Relaxed point defects in Ga3AlN4 (Pm)

Each is one defect in a periodic cell, named by the atoms that it adds and removes. Nearby atoms may have rearranged, and its site needn't be the most stable one. Unless it was free, the lattice is the bulk crystal's, which may come from another functional.

Co in place of one Al atom (Al7CoGa24N32, charge -1, atomic moments summing to 2.8 μB), relaxed in r2SCAN:
64
Lattice="-5.1353 6.3268 -5.4771 -5.1353 -6.3268 -5.4771 -5.1427 6.3268 5.4768" pbc="T T T"
N -8.323 -1.582 -8.271
Ga -10.27 1.582 -8.234
N -8.355 1.582 -8.172
Ga -7.713 0.007 -7.307
N -10.905 3.17 -7.306
Ga -7.713 3.157 -7.307
Ga -5.138 -0.002 -5.474
Ga -10.275 3.165 -5.478
Ga -5.138 3.166 -5.474
N -13.487 6.23 -5.501
N -8.299 6.322 -5.454
N -8.314 -0.006 -5.427
N -8.313 3.169 -5.427
N -5.823 -4.745 -4.581
Al -7.714 -1.586 -4.58
N -5.83 -1.578 -4.575
N -10.96 1.582 -4.58
Al -7.718 1.582 -4.576
N -5.827 1.582 -4.578
Al -12.858 4.742 -4.585
N -10.964 4.743 -4.581
Al -7.714 4.75 -4.58
N -5.83 4.741 -4.575
N -8.331 -1.596 -2.807
Ga -5.141 -1.584 -2.762
N -3.188 -1.581 -2.794
Ga -10.275 1.582 -2.76
N -8.325 1.582 -2.793
Ga -5.148 1.582 -2.757
N -3.193 1.582 -2.793
Ga -10.28 4.749 -2.764
Ga -5.141 4.748 -2.762
N -8.331 4.76 -2.807
Ga -10.275 7.909 -2.765
N -8.312 7.908 -2.785
Ga -7.72 -0.011 -1.831
N -5.762 -0.003 -1.838
Ga -2.575 -0.002 -1.839
N -10.908 3.163 -1.845
Ga -7.72 3.174 -1.831
N -5.762 3.167 -1.838
Ga -2.575 3.165 -1.839
N -10.899 6.326 -1.828
Ga -7.717 6.326 -1.829
N -5.77 6.321 -1.829
N -10.899 9.492 -1.828
Ga -7.717 9.491 -1.829
Ga -10.272 -0.004 -0.006
Ga -5.141 0.005 0.001
Ga -10.271 3.167 -0.006
Ga -5.141 3.159 0.001
N -3.163 3.168 0.023
N -8.352 3.259 -0.024
N -8.318 6.343 0.038
Ga -5.14 6.325 -0.001
N -8.318 9.474 0.038
Co -7.718 1.581 0.892
N -5.718 1.582 0.899
Al -2.582 1.582 0.897
Al -7.722 4.748 0.892
N -5.828 4.748 0.896
Al -7.716 7.909 0.903
Ga -5.145 4.742 2.713
N -5.773 6.327 3.632

Co in place of one Al atom (Al7CoGa24N32, charge +1, atomic moments summing to 4.5 μB), relaxed in r2SCAN:
64
Lattice="-5.1353 6.3268 -5.4771 -5.1353 -6.3268 -5.4771 -5.1427 6.3268 5.4768" pbc="T T T"
N -8.326 -1.582 -8.269
N -8.323 1.582 -8.257
Ga -10.303 1.582 -8.24
Ga -7.698 -0.027 -7.298
N -10.894 3.165 -7.312
Ga -7.698 3.19 -7.299
Ga -5.166 -3.164 -5.48
Ga -10.276 0.006 -5.478
Ga -5.136 0.002 -5.472
Ga -10.276 3.158 -5.478
Ga -5.136 3.162 -5.472
N -13.46 6.313 -5.455
Ga -10.272 6.299 -5.493
N -8.313 0 -5.446
N -8.313 3.163 -5.446
N -8.316 6.329 -5.443
N -5.828 -4.745 -4.58
Al -7.715 -1.581 -4.577
N -5.823 -1.58 -4.578
N -10.962 1.582 -4.58
Al -7.712 1.582 -4.583
N -5.822 1.582 -4.578
Al -12.845 4.728 -4.567
N -10.961 4.744 -4.578
Al -7.715 4.745 -4.578
N -5.823 4.743 -4.578
N -8.326 -1.58 -2.791
Ga -5.141 -1.583 -2.762
N -3.191 -1.581 -2.791
Ga -10.283 1.582 -2.765
N -8.331 1.582 -2.796
Ga -5.136 1.582 -2.764
N -3.187 1.582 -2.795
Ga -10.275 4.743 -2.76
N -8.325 4.744 -2.791
Ga -5.141 4.747 -2.762
N -8.328 7.908 -2.794
Ga -10.27 7.909 -2.727
Ga -7.706 0.006 -1.859
Ga -7.706 3.158 -1.858
N -5.763 0.002 -1.834
Ga -2.575 0.006 -1.836
N -10.901 3.164 -1.838
N -5.763 3.161 -1.834
Ga -2.575 3.157 -1.836
N -10.899 6.325 -1.834
Ga -7.713 6.324 -1.833
N -5.759 6.326 -1.834
N -10.899 9.492 -1.834
Ga -7.713 9.493 -1.833
Ga -0.031 0 -0.003
N -8.324 3.177 0.022
Ga -5.136 3.191 -0.016
N -3.18 3.161 0.034
N -8.317 6.326 0.03
N -8.316 9.491 0.031
Co -7.717 1.581 0.901
N -5.829 1.582 0.902
Al -2.585 1.582 0.899
N -5.826 4.746 0.899
Al -7.71 4.763 0.911
Al -7.717 7.909 0.897
Ga -5.14 4.747 2.717
N -5.766 6.327 3.639

Ca in place of one Al atom (Al7CaGa24N32, charge -1), loosely relaxed in r2SCAN:
64
Lattice="-5.1353 6.3268 -5.4771 -5.1353 -6.3268 -5.4771 -5.1427 6.3268 5.4768" pbc="T T T"
N -8.319 -1.572 -8.277
Ga -10.306 1.582 -8.184
N -8.429 1.582 -7.943
N -10.919 3.188 -7.291
Ga -7.714 -0.011 -7.25
Ga -7.714 3.174 -7.249
N -13.559 6.041 -5.613
Ga -5.135 0.005 -5.466
Ga -10.271 3.169 -5.471
Ga -5.135 3.158 -5.465
N -8.261 6.318 -5.474
N -8.318 -0.023 -5.386
N -8.317 3.186 -5.386
N -5.776 -4.745 -4.582
Al -7.708 -1.597 -4.576
N -5.836 -1.563 -4.566
N -10.953 1.582 -4.578
Al -7.724 1.581 -4.566
N -5.838 1.582 -4.576
Al -12.865 4.691 -4.603
N -5.836 4.727 -4.566
N -10.969 4.751 -4.585
Al -7.708 4.761 -4.577
N -8.342 -1.629 -2.831
Ga -5.136 -1.59 -2.763
N -3.184 -1.592 -2.801
Ga -10.268 1.581 -2.761
N -8.319 1.582 -2.779
Ga -5.155 1.582 -2.76
N -3.202 1.582 -2.796
Ga -10.284 4.757 -2.771
N -8.341 4.793 -2.832
Ga -5.136 4.754 -2.763
N -8.273 7.908 -2.777
Ga -10.23 7.909 -2.746
Ga -7.721 -0.054 -1.873
Ga -2.576 -0.001 -1.858
N -10.92 3.165 -1.872
Ga -7.721 3.217 -1.873
Ga -2.575 3.164 -1.858
N -5.759 -0.005 -1.84
N -5.759 3.169 -1.84
N -10.897 6.328 -1.822
Ga -7.723 6.324 -1.815
N -5.784 6.303 -1.814
N -10.898 9.489 -1.821
Ga -7.722 9.493 -1.816
N -8.423 3.449 -0.136
Ga -5.097 -0.009 -0.011
Ga -10.304 3.208 -0.036
Ga -5.097 3.172 -0.011
N -3.125 3.173 0.002
Ga -5.136 6.321 0.006
N -8.322 6.383 0.044
N -8.322 9.436 0.043
Ga -10.304 12.609 -0.036
Ca -7.773 1.582 0.89
N -5.535 1.582 0.9
Al -2.572 1.582 0.891
N -5.835 4.739 0.892
Al -7.73 4.8 0.874
Al -7.708 7.909 0.911
Ga -5.149 4.733 2.706
N -5.785 6.325 3.606

Ca in place of one Al atom (Al7CaGa24N32, charge +1, atomic moments summing to 1.5 μB), loosely relaxed in r2SCAN:
64
Lattice="-5.1353 6.3268 -5.4771 -5.1353 -6.3268 -5.4771 -5.1427 6.3268 5.4768" pbc="T T T"
N -8.315 -1.573 -8.275
Ga -10.338 1.582 -8.176
N -8.438 1.582 -7.916
N -10.914 3.191 -7.291
Ga -7.692 -0.043 -7.246
Ga -7.693 3.207 -7.245
N -13.568 6.006 -5.628
Ga -5.192 -3.104 -5.513
Ga -5.135 0.015 -5.467
Ga -5.136 3.148 -5.467
Ga -10.272 3.167 -5.465
N -8.262 6.319 -5.467
Ga -5.194 6.268 -5.514
N -8.322 -0.012 -5.398
N -8.321 3.176 -5.398
N -5.755 -4.745 -4.585
Al -7.708 -1.593 -4.58
N -5.832 -1.555 -4.563
N -10.952 1.582 -4.578
Al -7.718 1.582 -4.565
N -5.836 1.581 -4.57
Al -12.843 4.662 -4.581
N -5.833 4.718 -4.563
N -10.962 4.752 -4.584
Al -7.709 4.757 -4.58
N -8.342 -1.619 -2.821
Ga -5.13 -1.581 -2.757
N -3.181 -1.59 -2.799
Ga -10.269 1.582 -2.763
N -8.321 1.582 -2.773
Ga -5.142 1.582 -2.757
N -3.195 1.582 -2.799
Ga -5.13 4.746 -2.757
Ga -10.281 4.758 -2.769
N -8.341 4.783 -2.822
Ga -10.232 7.909 -2.751
N -8.276 7.908 -2.787
Ga -7.696 -0.044 -1.899
Ga -2.578 0.007 -1.852
N -10.915 3.167 -1.87
Ga -7.697 3.209 -1.896
Ga -2.577 3.157 -1.851
N -5.753 -0.001 -1.832
N -5.753 3.166 -1.833
N -10.893 6.331 -1.826
Ga -7.721 6.329 -1.825
N -5.778 6.3 -1.814
N -10.893 9.485 -1.825
Ga -7.721 9.488 -1.825
N -8.43 3.481 -0.147
Ga -5.095 -0.003 -0.003
Ga -5.096 3.166 -0.003
N -3.126 3.173 0.011
Ga -5.137 6.324 0.012
N -8.327 6.378 0.027
N -8.328 9.44 0.027
Ca -7.832 1.579 0.866
N -5.596 1.582 0.9
Al -2.576 1.582 0.888
N -5.827 4.738 0.893
Al -7.709 4.828 0.895
Al -7.704 7.908 0.91
Ga -5.147 4.732 2.708
N -5.78 6.324 3.606

Ca in place of one Al atom (Al7CaGa24N32, atomic moments summing to 0.7 μB), loosely relaxed in r2SCAN:
64
Lattice="-5.1353 6.3268 -5.4771 -5.1353 -6.3268 -5.4771 -5.1427 6.3268 5.4768" pbc="T T T"
N -8.315 -1.572 -8.268
Ga -10.293 1.582 -8.175
N -8.408 1.581 -7.992
Ga -7.709 -0.002 -7.255
N -10.917 3.184 -7.292
Ga -7.709 3.165 -7.254
N -13.569 5.989 -5.626
Ga -5.194 -3.105 -5.513
Ga -10.266 -0.002 -5.473
Ga -5.142 0.016 -5.468
Ga -5.142 3.148 -5.467
Ga -10.266 3.165 -5.473
N -8.26 6.319 -5.462
Ga -5.193 6.269 -5.512
N -8.315 -0.018 -5.39
N -8.315 3.181 -5.39
N -5.752 -4.744 -4.586
Al -7.711 -1.591 -4.576
N -5.834 -1.556 -4.559
N -10.953 1.581 -4.578
Al -7.726 1.581 -4.565
N -5.841 1.582 -4.564
Al -12.842 4.66 -4.572
N -10.961 4.749 -4.584
N -5.834 4.72 -4.558
Al -7.711 4.754 -4.576
N -8.343 -1.63 -2.821
Ga -5.13 -1.592 -2.754
N -3.18 -1.593 -2.791
Ga -10.273 1.581 -2.764
N -8.321 1.581 -2.766
Ga -5.146 1.581 -2.755
N -3.197 1.581 -2.791
Ga -10.287 4.764 -2.769
N -8.343 4.793 -2.82
Ga -5.129 4.755 -2.754
Ga -10.243 7.909 -2.755
N -8.281 7.909 -2.788
Ga -7.7 -0.055 -1.895
N -10.915 3.168 -1.869
Ga -7.699 3.218 -1.899
N -5.754 -0.005 -1.833
Ga -2.577 0.001 -1.848
N -5.754 3.169 -1.833
Ga -2.577 3.161 -1.849
N -10.896 6.33 -1.82
Ga -7.719 6.335 -1.82
N -5.782 6.306 -1.815
N -10.896 9.486 -1.819
Ga -7.719 9.482 -1.819
N -8.435 3.506 -0.153
Ga -5.097 -0.004 -0.003
Ga -5.096 3.167 -0.003
N -3.123 3.171 0.014
N -8.33 6.382 0.036
N -8.329 9.436 0.036
Ca -7.832 1.584 0.82
N -5.591 1.582 0.897
Al -2.564 1.582 0.893
N -5.827 4.741 0.893
Al -7.707 4.833 0.906
Al -7.704 7.909 0.917
Ga -5.151 4.726 2.708
N -5.781 6.321 3.608

Pd in place of one Al atom (Al7Ga24N32Pd, charge -1, atomic moments summing to 1.7 μB), relaxed in r2SCAN:
64
Lattice="-5.1353 6.3268 -5.4771 -5.1353 -6.3268 -5.4771 -5.1427 6.3268 5.4768" pbc="T T T"
N -8.322 -1.588 -8.266
Ga -10.29 1.582 -8.225
N -8.379 1.582 -8.091
Ga -7.703 -0.009 -7.303
N -10.909 3.174 -7.301
Ga -7.702 3.173 -7.303
N -13.537 6.038 -5.572
Ga -5.147 -3.131 -5.49
Ga -10.267 0.003 -5.477
Ga -5.13 0.003 -5.466
Ga -10.267 3.161 -5.477
Ga -5.13 3.161 -5.465
Ga -10.27 6.315 -5.475
N -8.291 6.324 -5.455
Ga -5.147 6.294 -5.489
N -8.311 -0.006 -5.423
N -8.311 3.169 -5.423
N -5.806 -4.745 -4.587
Al -7.716 -1.587 -4.582
N -5.84 -1.564 -4.565
N -10.951 1.582 -4.573
Al -7.717 1.582 -4.571
N -5.83 1.582 -4.57
Al -12.847 4.691 -4.574
N -10.958 4.734 -4.576
N -5.84 4.728 -4.564
Al -7.716 4.75 -4.582
N -8.332 -1.611 -2.821
Ga -5.139 -1.586 -2.761
N -3.187 -1.575 -2.789
Ga -10.27 1.582 -2.754
N -8.32 1.582 -2.781
Ga -5.147 1.582 -2.752
N -3.194 1.582 -2.788
Ga -10.273 4.748 -2.761
Ga -5.139 4.749 -2.76
N -8.332 4.775 -2.821
N -8.303 7.908 -2.786
Ga -10.265 7.909 -2.748
N -10.914 3.163 -1.851
Ga -7.713 -0.033 -1.848
N -5.759 -0.004 -1.833
Ga -2.577 0.003 -1.836
Ga -7.713 3.197 -1.848
N -5.759 3.168 -1.833
Ga -2.577 3.16 -1.836
N -10.893 6.324 -1.823
Ga -7.721 6.326 -1.819
N -5.773 6.317 -1.824
N -10.893 9.493 -1.823
Ga -7.721 9.49 -1.819
N -8.4 3.451 -0.095
Ga -5.134 3.176 0.002
N -3.155 3.166 0.022
N -8.315 6.376 0.046
N -8.315 9.441 0.046
Pd -7.798 1.581 0.783
N -5.644 1.582 0.903
Al -2.579 1.582 0.898
Al -7.712 4.799 0.903
N -5.822 4.757 0.901
Al -7.707 7.908 0.912
Ga -5.138 4.742 2.716
N -5.779 6.327 3.627

Pd in place of one Al atom (Al7Ga24N32Pd, charge +1, atomic moments summing to 1.7 μB), loosely relaxed in r2SCAN:
64
Lattice="-5.1353 6.3268 -5.4771 -5.1353 -6.3268 -5.4771 -5.1427 6.3268 5.4768" pbc="T T T"
N -8.32 -1.587 -8.263
Ga -10.322 1.582 -8.206
N -8.389 1.583 -8.106
Ga -7.701 -0.033 -7.28
N -10.914 3.174 -7.302
Ga -7.7 3.197 -7.279
Ga -5.174 -3.136 -5.487
Ga -10.274 0.008 -5.475
Ga -5.143 0.008 -5.47
Ga -10.274 3.156 -5.475
Ga -5.143 3.155 -5.47
N -13.474 6.162 -5.517
Ga -10.262 6.285 -5.507
Ga -5.173 6.3 -5.487
N -8.316 -0.005 -5.426
N -8.316 3.169 -5.425
N -8.303 6.333 -5.445
N -5.789 -4.745 -4.58
Al -7.718 -1.586 -4.577
N -5.831 -1.573 -4.575
N -10.959 1.582 -4.572
Al -7.716 1.582 -4.575
N -5.829 1.582 -4.574
Al -12.829 4.679 -4.551
N -10.953 4.739 -4.575
Al -7.717 4.749 -4.575
N -5.831 4.736 -4.574
N -8.33 -1.594 -2.801
Ga -5.135 -1.591 -2.766
N -3.184 -1.577 -2.786
Ga -10.273 1.582 -2.759
N -8.321 1.581 -2.78
Ga -5.129 1.582 -2.766
N -3.182 1.581 -2.793
Ga -10.274 4.746 -2.76
N -8.331 4.757 -2.799
Ga -5.136 4.755 -2.766
N -8.33 7.909 -2.807
Ga -10.288 7.908 -2.737
Ga -7.684 -0.018 -1.885
Ga -7.685 3.18 -1.885
N -5.749 -0.004 -1.847
Ga -2.572 0.009 -1.836
N -10.901 3.164 -1.841
N -5.75 3.167 -1.847
Ga -2.572 3.154 -1.836
N -10.901 6.325 -1.833
Ga -7.725 6.326 -1.829
N -5.778 6.317 -1.825
N -10.901 9.492 -1.833
Ga -7.726 9.491 -1.829
Ga -5.128 3.205 -0.03
N -3.168 3.156 0.032
N -8.338 3.328 -0.039
N -8.324 6.348 0.032
N -8.324 9.47 0.033
Pd -7.785 1.582 0.829
N -5.755 1.582 0.861
Al -2.572 1.581 0.895
Al -7.693 4.812 0.925
N -5.817 4.751 0.902
Al -7.713 7.909 0.903
Ga -5.138 4.744 2.717
N -5.765 6.326 3.636

Pd in place of one Al atom (Al7Ga24N32Pd, charge +3), relaxed in r2SCAN:
64
Lattice="-5.1353 6.3268 -5.4771 -5.1353 -6.3268 -5.4771 -5.1427 6.3268 5.4768" pbc="T T T"
N -8.316 -1.584 -8.277
Ga -10.342 1.582 -8.229
N -8.332 1.583 -8.2
Ga -7.667 -0.074 -7.278
Ga -12.844 3.167 -7.321
N -10.892 3.171 -7.319
Ga -7.666 3.238 -7.278
Ga -5.207 -3.141 -5.505
Ga -10.27 0.013 -5.489
N -8.311 0.001 -5.456
Ga -10.269 3.149 -5.489
N -8.31 3.162 -5.456
N -13.47 6.25 -5.506
Ga -10.26 6.267 -5.523
N -8.312 6.336 -5.451
N -5.794 -4.745 -4.592
Al -7.713 -1.583 -4.589
N -5.823 -1.574 -4.585
N -10.955 1.581 -4.59
Al -7.702 1.582 -4.599
N -5.817 1.581 -4.588
Al -12.809 4.678 -4.552
N -10.942 4.739 -4.586
Al -7.712 4.747 -4.589
N -5.821 4.737 -4.586
N -8.32 -1.583 -2.801
Ga -5.129 -1.587 -2.777
N -3.181 -1.579 -2.799
Ga -10.279 1.581 -2.78
N -8.325 1.582 -2.803
Ga -5.12 1.582 -2.782
N -3.18 1.582 -2.811
Ga -10.264 4.74 -2.77
N -8.321 4.746 -2.802
Ga -5.129 4.75 -2.777
N -8.322 7.908 -2.812
Ga -10.258 7.908 -2.699
Ga -7.672 -0.001 -1.925
N -5.749 0.001 -1.852
N -10.901 3.164 -1.857
Ga -7.672 3.164 -1.924
N -5.749 3.162 -1.852
Ga -2.574 0.018 -1.849
Ga -2.575 3.146 -1.849
N -10.887 6.319 -1.84
Ga -7.708 6.323 -1.843
N -5.756 6.32 -1.842
N -10.887 9.498 -1.841
Ga -0.071 -0.023 -0.029
N -8.338 3.242 -0.028
Ga -5.126 3.221 -0.046
N -3.177 3.153 0.027
Ga -10.274 6.333 0.002
N -8.315 6.328 0.011
Ga -10.274 9.484 0.001
N -8.314 9.489 0.011
Pd -7.792 1.582 0.887
N -5.824 1.58 0.897
Al -2.579 1.581 0.887
Al -7.674 4.813 0.926
N -5.808 4.75 0.891
Al -7.704 7.909 0.89
Ga -5.129 4.749 2.707
N -5.766 6.327 3.62

Pd in place of one Al atom (Al7Ga24N32Pd, charge -3), loosely relaxed in r2SCAN:
64
Lattice="-5.1353 6.3268 -5.4771 -5.1353 -6.3268 -5.4771 -5.1427 6.3268 5.4768" pbc="T T T"
N -8.313 -1.572 -8.275
Ga -10.291 1.581 -8.268
N -8.412 1.57 -8.089
Ga -7.719 0.023 -7.32
Ga -7.713 3.128 -7.34
Ga -12.829 3.181 -7.271
N -10.892 3.182 -7.298
Ga -5.143 -6.299 -5.475
Ga -5.22 -3.183 -5.484
Ga -10.254 0.013 -5.484
Ga -5.123 -0.028 -5.453
Ga -10.252 3.157 -5.481
Ga -5.121 3.176 -5.457
N -13.551 6.134 -5.546
N -8.254 6.238 -5.511
Ga -10.245 6.257 -5.505
N -8.305 -0.001 -5.416
N -8.298 3.159 -5.419
N -5.94 -4.749 -4.58
Al -7.73 -1.584 -4.581
N -5.858 -1.573 -4.559
N -10.956 1.588 -4.588
Al -7.707 1.577 -4.581
N -5.816 1.575 -4.578
N -10.964 4.72 -4.579
Al -7.689 4.732 -4.584
N -5.82 4.741 -4.573
Al -12.862 4.763 -4.586
N -8.321 -1.607 -2.807
Ga -5.134 -1.594 -2.774
N -3.187 -1.592 -2.796
Ga -10.27 1.582 -2.768
N -8.325 1.573 -2.809
N -3.192 1.574 -2.788
Ga -10.263 4.743 -2.761
N -8.32 4.762 -2.823
Ga -5.122 4.764 -2.775
Ga -5.146 1.58 -2.75
Ga -10.231 7.893 -2.672
N -8.258 7.908 -2.669
N -5.761 -0.014 -1.851
Ga -2.552 -0.021 -1.856
N -10.936 3.156 -1.877
N -5.749 3.188 -1.889
Ga -7.727 0.007 -1.792
Ga -7.716 3.14 -1.799
Ga -2.592 3.174 -1.84
N -10.898 6.305 -1.801
Ga -7.698 6.299 -1.794
N -5.761 6.312 -1.824
N -10.891 9.496 -1.808
N -8.521 3.43 -0.126
Ga -5.239 3.149 0.004
N -3.178 3.224 -0.014
N -8.308 6.342 0.073
N -8.308 9.464 0.071
Pd -7.253 1.871 0.715
Al -2.844 1.57 0.908
Al -7.713 4.7 0.898
N -5.814 4.799 0.904
Al -7.708 7.903 0.912
N -5.078 1.497 0.956
Ga -5.126 4.74 2.715
N -5.764 6.331 3.614

Pd in place of one Al atom (Al7Ga24N32Pd, charge -2, atomic moments summing to 0.9 μB), loosely relaxed in r2SCAN:
64
Lattice="-5.1353 6.3268 -5.4771 -5.1353 -6.3268 -5.4771 -5.1427 6.3268 5.4768" pbc="T T T"
N -8.319 -1.592 -8.255
Ga -10.257 1.582 -8.219
N -8.39 1.582 -8.064
Ga -7.712 0.016 -7.316
Ga -7.712 3.148 -7.316
N -10.916 3.176 -7.298
N -13.557 5.965 -5.583
Ga -5.139 -3.138 -5.476
Ga -10.26 0.002 -5.48
Ga -5.131 0 -5.464
Ga -10.26 3.161 -5.48
Ga -5.131 3.164 -5.464
Ga -10.276 6.322 -5.472
Ga -5.141 6.301 -5.476
N -8.308 -0.014 -5.417
N -8.308 3.178 -5.417
N -8.289 6.32 -5.448
N -5.823 -4.745 -4.575
Al -7.717 -1.584 -4.572
N -5.843 -1.563 -4.561
N -10.955 1.582 -4.577
Al -7.722 1.582 -4.586
N -5.832 1.582 -4.569
Al -12.844 4.679 -4.56
N -10.955 4.73 -4.569
Al -7.717 4.748 -4.572
N -5.843 4.726 -4.56
N -8.325 -1.603 -2.814
Ga -5.138 -1.59 -2.759
N -3.184 -1.571 -2.779
Ga -10.272 1.582 -2.757
N -8.334 1.582 -2.816
N -3.19 1.582 -2.78
Ga -10.261 4.744 -2.752
N -8.325 4.767 -2.814
Ga -5.137 4.754 -2.759
Ga -10.286 7.909 -2.759
N -8.312 7.908 -2.774
Ga -5.145 1.582 -2.749
Ga -7.706 0.011 -1.814
N -5.746 -0.01 -1.838
Ga -2.576 0.001 -1.823
N -10.915 3.159 -1.844
Ga -7.706 3.152 -1.814
N -5.746 3.174 -1.839
Ga -2.576 3.163 -1.823
N -10.893 6.32 -1.82
Ga -7.725 6.32 -1.813
N -5.78 6.315 -1.821
N -10.893 9.497 -1.82
Ga -7.725 9.497 -1.814
N -8.419 3.522 -0.104
Ga -5.141 3.169 0.005
N -3.154 3.171 0.029
N -8.317 6.385 0.055
N -8.316 9.432 0.055
Pd -7.796 1.58 0.499
N -5.623 1.582 0.895
Al -2.592 1.582 0.907
Al -7.708 4.811 0.918
N -5.819 4.76 0.908
Al -7.707 7.908 0.919
Ga -5.126 4.747 2.725
N -5.78 6.331 3.633

Pd in place of one Al atom (Al7Ga24N32Pd, atomic moments summing to 2.5 μB), relaxed in r2SCAN:
64
Lattice="-5.1353 6.3268 -5.4771 -5.1353 -6.3268 -5.4771 -5.1427 6.3268 5.4768" pbc="T T T"
N -8.323 -1.579 -8.27
Ga -10.31 1.582 -8.219
N -8.385 1.582 -8.076
Ga -7.701 -0.025 -7.278
N -10.908 3.175 -7.302
Ga -7.701 3.189 -7.277
Ga -5.173 -3.148 -5.495
Ga -5.138 0.001 -5.468
Ga -10.276 3.162 -5.475
Ga -5.138 3.162 -5.467
N -13.522 6.159 -5.549
Ga -10.252 6.304 -5.493
N -8.288 6.324 -5.458
N -8.317 -0.009 -5.419
N -8.317 3.172 -5.419
N -5.811 -4.745 -4.581
Al -7.714 -1.588 -4.577
N -5.833 -1.574 -4.573
N -10.961 1.582 -4.58
Al -7.719 1.582 -4.577
N -5.831 1.581 -4.576
Al -12.847 4.712 -4.573
N -10.962 4.746 -4.581
N -5.833 4.737 -4.573
Al -7.714 4.751 -4.577
N -8.334 -1.602 -2.809
Ga -5.14 -1.588 -2.764
N -3.188 -1.584 -2.794
Ga -10.278 1.582 -2.763
N -8.327 1.582 -2.791
Ga -5.145 1.582 -2.761
N -3.196 1.582 -2.797
Ga -10.278 4.75 -2.764
N -8.333 4.765 -2.809
Ga -5.14 4.752 -2.764
N -8.299 7.909 -2.784
Ga -10.249 7.909 -2.728
Ga -7.708 -0.017 -1.871
N -10.913 3.164 -1.855
Ga -7.708 3.18 -1.871
N -5.76 -0.003 -1.838
Ga -2.578 0.004 -1.847
N -5.76 3.167 -1.839
Ga -2.577 3.159 -1.847
N -10.897 6.325 -1.826
Ga -7.717 6.323 -1.825
N -5.773 6.316 -1.825
N -10.897 9.492 -1.826
Ga -7.717 9.494 -1.824
N -8.387 3.331 -0.072
Ga -0.038 -0.016 -0.018
Ga -5.117 3.186 -0.016
N -3.152 3.166 0.02
N -8.321 6.347 0.037
Ga -5.141 6.328 0.002
N -8.321 9.47 0.038
Pd -7.729 1.581 0.888
N -5.628 1.582 0.904
Al -2.582 1.582 0.897
N -5.827 4.744 0.896
Al -7.712 4.779 0.904
Al -7.715 7.909 0.902
Ga -5.143 4.741 2.713
N -5.778 6.326 3.622

Pd in place of one Al atom (Al7Ga24N32Pd, charge +2, atomic moments summing to 0.8 μB), relaxed in r2SCAN:
64
Lattice="-5.1353 6.3268 -5.4771 -5.1353 -6.3268 -5.4771 -5.1427 6.3268 5.4768" pbc="T T T"
N -8.318 -1.591 -8.265
Ga -10.331 1.581 -8.22
N -8.337 1.577 -8.183
Ga -7.676 -0.062 -7.282
N -10.896 3.169 -7.309
Ga -7.678 3.222 -7.282
Ga -5.189 -3.13 -5.492
Ga -10.272 0.014 -5.477
Ga -5.134 0.01 -5.467
Ga -10.272 3.151 -5.477
Ga -5.135 3.154 -5.466
N -13.478 6.181 -5.491
Ga -10.27 6.274 -5.503
Ga -5.191 6.295 -5.491
N -8.313 0.002 -5.446
N -8.313 3.161 -5.445
N -8.312 6.336 -5.439
N -5.785 -4.744 -4.585
Al -7.717 -1.581 -4.579
N -5.83 -1.569 -4.573
N -10.956 1.583 -4.575
Al -7.707 1.581 -4.582
N -5.823 1.582 -4.573
N -10.947 4.734 -4.573
Al -7.716 4.745 -4.579
N -5.83 4.733 -4.573
Al -12.82 4.667 -4.548
N -8.324 -1.585 -2.793
Ga -5.133 -1.586 -2.766
N -3.183 -1.576 -2.79
Ga -10.277 1.581 -2.762
N -8.323 1.581 -2.785
Ga -5.124 1.581 -2.767
N -3.181 1.58 -2.796
Ga -10.267 4.74 -2.758
N -8.324 4.748 -2.795
Ga -5.132 4.749 -2.766
N -8.324 7.909 -2.808
Ga -10.269 7.909 -2.707
Ga -7.679 -0.009 -1.895
Ga -7.678 3.172 -1.899
N -5.75 -0.001 -1.839
Ga -2.576 0.014 -1.836
Ga -2.576 3.147 -1.835
N -10.903 3.164 -1.842
N -5.75 3.164 -1.84
N -10.89 6.32 -1.832
Ga -7.715 6.326 -1.833
N -5.761 6.32 -1.831
N -10.891 9.496 -1.832
Ga -7.715 9.491 -1.832
Ga -5.135 3.216 -0.025
N -3.177 3.154 0.038
N -8.337 3.314 -0.022
N -8.317 6.347 0.024
N -8.317 9.473 0.025
Pd -7.806 1.587 0.862
N -5.81 1.585 0.894
Al -2.573 1.583 0.895
Al -7.682 4.827 0.927
N -5.811 4.758 0.904
Al -7.709 7.91 0.9
Ga -5.133 4.75 2.719
N -5.767 6.326 3.636

V in place of one Ga atom (Al8Ga23N32V, charge +2), loosely relaxed in r2SCAN:
64
Lattice="-5.1353 6.3268 -5.4771 -5.1353 -6.3268 -5.4771 -5.1427 6.3268 5.4768" pbc="T T T"
N -8.32 -1.583 -8.275
N -8.445 1.583 -8.272
V -10.287 1.585 -8.238
N -10.861 3.09 -7.362
Ga -7.705 -0.045 -7.288
Ga -7.705 3.212 -7.289
Ga -10.258 0.012 -5.438
N -8.312 0.003 -5.448
Ga -10.258 3.155 -5.438
N -8.311 3.164 -5.448
N -13.451 6.325 -5.446
N -8.301 6.333 -5.443
Al -7.714 -1.585 -4.579
N -5.823 -1.575 -4.583
N -10.962 1.583 -4.58
Al -7.704 1.583 -4.575
N -5.817 1.583 -4.578
Al -12.845 4.742 -4.587
N -10.954 4.735 -4.593
N -5.823 4.742 -4.582
Al -7.714 4.751 -4.579
N -5.782 -4.743 -4.49
N -8.319 -1.582 -2.792
N -3.185 -1.577 -2.799
Ga -5.121 -1.541 -2.791
Ga -10.269 1.583 -2.755
N -8.321 1.583 -2.795
Ga -5.136 1.583 -2.762
N -3.188 1.583 -2.796
Ga -10.279 4.742 -2.764
N -8.319 4.748 -2.792
Ga -5.121 4.707 -2.79
Ga -10.288 7.91 -2.77
N -8.331 7.91 -2.793
N -5.725 6.405 -1.886
Ga -7.71 0.004 -1.84
N -5.759 -0.008 -1.829
Ga -2.575 0.013 -1.834
N -10.901 3.158 -1.826
Ga -7.71 3.162 -1.841
N -5.759 3.174 -1.829
Ga -2.575 3.153 -1.834
N -10.912 6.334 -1.848
Ga -7.764 6.33 -1.836
N -10.912 9.486 -1.848
Ga -7.764 9.49 -1.836
Ga -5.137 0.003 0.002
Ga -10.258 3.213 -0.021
N -8.315 3.168 0.031
Ga -5.136 3.163 0.002
N -3.165 3.16 0.035
Ga -10.281 6.341 -0.008
N -8.308 6.329 0.024
Ga -10.281 9.479 -0.008
N -8.308 9.491 0.025
Ga -10.258 12.607 -0.021
Al -7.725 1.583 0.855
N -5.843 1.583 0.902
Al -2.612 1.583 0.902
Al -7.71 4.751 0.89
N -5.819 4.758 0.884
Al -7.72 7.91 0.9
Ga -5.144 4.752 2.712
N -5.765 6.335 3.651
